Relaxed structures from a DFT study of a free-standing (100) film of 6 cation layers cut from rutile (P42/mnm) TiO2; 2×2 cell, with 1 NH3 taken up on each face per 54 Å² cell

They can include metastable forms, forms that only their symmetry keeps from distorting, and reference structures, such as a clean host or a free molecule. Many lattices were held, and may come from another functional. Learned potentials proposed many of the starting structures, and made any amorphous part.

A film (6 H, 2 N, 48 O and 24 Ti atoms), relaxed in r2SCAN+rVV10:
80
Lattice="5.9013 0 0 0 9.1678 0 0 0 30.6" pbc="T T F"
H 2.951 1.096 6.997
N 2.951 1.569 7.896
H 2.142 2.191 7.935
H 3.76 2.191 7.934
O 1.482 4.027 8.618
O 4.423 4.027 8.618
O 1.451 8.511 8.628
O 4.455 8.514 8.629
Ti 2.952 9.162 9.45
Ti 0.002 4.534 9.615
Ti 2.952 4.555 9.631
Ti 0.004 9.069 9.629
O 1.448 1.111 10.373
O 4.457 1.111 10.371
O 1.474 5.718 10.379
O 4.432 5.718 10.379
O 0.001 3.327 10.967
O 2.954 3.315 10.955
O 0.002 7.912 11.011
O 2.954 7.925 10.984
Ti 4.43 2.247 11.827
Ti 1.477 2.254 11.834
Ti 1.505 6.896 11.832
Ti 4.4 6.9 11.828
O 0.002 1.461 12.722
O 2.953 1.453 12.709
O 2.953 6.049 12.724
O 0.003 6.052 12.725
O 1.481 3.763 13.258
O 4.426 3.761 13.258
O 1.476 8.348 13.281
O 4.43 8.347 13.282
Ti 0 4.619 14.119
Ti 2.964 4.586 14.164
Ti 0.003 9.146 14.187
Ti 2.955 9.153 14.196
O 1.48 0.995 15.036
O 4.426 0.996 15.033
O 1.479 5.575 15.037
O 4.427 5.575 15.04
O 0.005 3.292 15.561
O 2.95 3.294 15.565
O 0.004 7.861 15.573
O 2.951 7.86 15.57
Ti 1.469 2.311 16.408
Ti 4.435 2.3 16.421
Ti 1.478 6.845 16.44
Ti 4.43 6.877 16.481
O 0 1.478 17.319
O 2.955 1.48 17.32
O 0.005 6.044 17.349
O 2.95 6.045 17.35
O 1.477 3.746 17.904
O 4.428 3.754 17.89
O 1.477 8.337 17.87
O 4.428 8.34 17.869
Ti 2.933 0.021 18.742
Ti 0.036 0.024 18.761
Ti 0.001 4.537 18.797
Ti 2.954 4.536 18.794
O 1.475 1.049 19.615
O 4.428 1.032 19.588
O 4.428 5.616 19.644
O 1.477 5.602 19.657
O 2.984 3.393 20.241
O 5.871 3.393 20.241
O 2.956 8.011 20.212
O 5.899 8.011 20.215
Ti 4.427 2.173 20.979
Ti 4.427 6.839 20.987
Ti 1.479 6.86 20.971
Ti 1.477 2.265 21.153
O 2.977 1.616 21.977
O 5.877 1.617 21.977
O 0.007 6.335 21.986
O 2.948 6.333 21.987
N 1.477 3.855 22.699
H 0.669 4.478 22.655
H 2.286 4.477 22.656
H 1.477 3.392 23.603
